Relaxed structures: Cmc21 MoP2(111) on R-3m Bi2Te3(0001)

2 cells of MoP2(111) on 4 of Bi2Te3(0001), with [11-2] along [10-10]; the film is strained by +0.1% and −1.6% in the plane and +0.3% along its normal. The learned potential PET-MAD placed the film on the substrate, for up to three pairs of terminations. DFT then relaxed up to 6 Å on each side of the interface, with the rest of the substrate held and the rest of the film rigid, and the same atoms of each slab alone.

The interface (24 Bi, 20 Mo, 40 P and 36 Te atoms), relaxed in r2SCAN+rVV10:
120
Lattice="0 7.6092 0 -8.7864 0 0 0 0 56" pbc="T T F"
Te -8.779 0.005 6.583
Te -4.386 0.005 6.583
Te -6.583 3.81 6.583
Te -2.189 3.81 6.583
Bi -6.583 1.273 8.29
Bi -2.19 1.273 8.29
Bi -8.78 5.078 8.29
Bi -4.386 5.078 8.29
Te -8.783 2.54 10.354
Te -4.39 2.54 10.354
Te -6.586 6.345 10.354
Te -2.193 6.345 10.354
Bi -4.393 0 12.391
Bi 0 0 12.391
Bi -6.59 3.805 12.391
Bi -2.197 3.805 12.391
Te -6.59 1.268 14.11
Te -2.197 1.268 14.11
Te -4.393 5.073 14.11
Te 0 5.073 14.11
Te -4.393 2.536 17.122
Te 0 2.536 17.122
Te -6.59 6.341 17.122
Te -2.197 6.341 17.122
Bi -4.393 0 18.841
Bi 0 0 18.841
Bi -6.59 3.805 18.841
Bi -2.197 3.805 18.841
Te -6.59 1.268 20.879
Te -2.197 1.268 20.879
Te -4.393 5.073 20.879
Te 0 5.073 20.879
Bi -4.393 2.536 22.918
Bi 0 2.536 22.918
Bi -6.59 6.341 22.918
Bi -2.197 6.341 22.918
Te -4.393 0 24.637
Te 0 0 24.637
Te -6.59 3.805 24.637
Te -2.197 3.805 24.637
Te -6.59 1.268 27.649
Te -2.197 1.268 27.649
Te -4.393 5.073 27.649
Te 0 5.073 27.649
Bi -4.393 2.536 29.368
Bi 0 2.536 29.368
Bi -6.59 6.341 29.368
Bi -2.197 6.341 29.368
Te -4.319 0.011 31.392
Te -6.675 3.86 31.41
Te -0.041 7.57 31.411
Te -2.189 3.759 31.454
Bi -6.561 1.272 33.294
Bi -4.421 5.053 33.434
Bi -2.267 1.228 33.533
Bi -0.056 5.061 33.537
Te -4.478 2.526 35.115
Te -6.599 6.387 35.06
Te -8.613 2.458 35.225
Te -2.406 6.305 35.364
P -5.87 6.066 37.833
P -1.561 2.236 37.869
Mo -7.923 1.831 38.009
Mo -3.461 5.637 38.023
P -5.8 0.633 38.077
P -4.249 3.453 38.094
P -1.379 4.376 38.138
P -8.66 7.231 38.062
Mo -3.474 1.251 38.816
Mo -7.856 5.066 38.812
P -6.248 3.303 38.961
P -1.833 7.114 39.009
P -8.621 1.64 40.297
P -4.221 5.446 40.31
Mo -6.165 1.276 40.512
Mo -1.775 5.079 40.528
P -2.712 2.763 40.561
P -7.098 6.563 40.562
P -8.533 3.741 40.786
P -4.151 7.541 40.796
Mo -1.839 0.585 41.349
Mo -6.229 4.386 41.351
P -4.528 2.679 41.719
P -0.128 6.488 41.72
P -6.973 1.031 42.89
P -2.58 4.835 42.89
Mo -4.547 0.643 43.13
P -1.072 2.132 43.149
Mo -0.154 4.447 43.13
P -5.465 5.937 43.149
P -6.882 3.12 43.376
P -2.489 6.925 43.376
Mo -4.572 3.773 43.948
Mo -0.179 7.577 43.948
P -2.877 2.042 44.314
P -7.27 5.847 44.314
P -5.295 0.38 45.505
P -0.902 4.185 45.505
Mo -2.868 0.02 45.717
P -8.146 1.503 45.72
Mo -7.261 3.824 45.717
P -3.753 5.307 45.72
P -5.212 2.473 45.991
P -0.818 6.278 45.991
Mo -2.902 3.15 46.524
Mo -7.296 6.955 46.524
P -1.176 1.434 46.855
P -5.569 5.239 46.855
Mo -5.567 3.172 48.232
P -8 3.598 48.18
Mo -1.174 6.977 48.232
P -3.607 7.403 48.18
P -6.481 0.846 48.557
P -3.559 1.938 48.644
P -2.088 4.651 48.557
P -7.952 5.742 48.644
Mo -1.197 2.415 48.922
Mo -5.59 6.22 48.922
P -8.454 0.796 49.507
P -4.061 4.601 49.507

The strained slab of Cmc21 MoP2(111) alone (20 Mo and 40 P atoms), relaxed in r2SCAN+rVV10:
60
Lattice="0 7.6092 0 -8.7864 0 0 0 0 25.6" pbc="T T F"
P -1.566 2.26 6.89
P -5.959 6.064 6.89
P -5.865 0.6 7.229
Mo -7.98 1.829 7.227
P -4.31 3.439 7.22
P -1.472 4.404 7.229
Mo -3.586 5.634 7.227
P -8.703 7.244 7.22
Mo -3.517 1.252 7.926
Mo -7.91 5.057 7.927
P -6.29 3.302 8.118
P -1.897 7.106 8.118
P -8.652 1.62 9.463
P -4.259 5.424 9.463
Mo -6.196 1.268 9.671
P -2.739 2.746 9.692
Mo -1.803 5.073 9.671
P -7.132 6.551 9.692
P -8.578 3.726 9.919
P -4.185 7.53 9.919
Mo -1.879 0.572 10.491
Mo -6.272 4.377 10.491
P -4.557 2.67 10.853
P -0.164 6.474 10.853
P -7.004 1.024 12.031
P -2.61 4.828 12.031
Mo -4.577 0.635 12.27
P -1.102 2.125 12.289
Mo -0.184 4.44 12.27
P -5.495 5.93 12.289
P -6.912 3.113 12.517
P -2.519 6.918 12.517
Mo -4.603 3.766 13.088
Mo -0.21 7.57 13.088
P -2.907 2.035 13.454
P -7.301 5.84 13.454
P -5.325 0.373 14.646
P -0.932 4.177 14.646
Mo -2.898 0.013 14.857
P -8.176 1.496 14.86
Mo -7.292 3.817 14.857
P -3.783 5.3 14.86
P -5.242 2.466 15.131
P -0.849 6.271 15.131
Mo -2.933 3.143 15.665
Mo -7.326 6.948 15.665
P -1.206 1.427 15.996
P -5.599 5.232 15.996
P -8.03 3.591 17.32
P -3.637 7.396 17.32
Mo -5.597 3.165 17.372
Mo -1.204 6.97 17.372
P -6.511 0.839 17.697
P -2.118 4.643 17.697
P -3.589 1.93 17.785
P -7.982 5.735 17.785
Mo -1.227 2.408 18.062
Mo -5.621 6.213 18.062
P -8.485 0.789 18.647
P -4.091 4.594 18.647
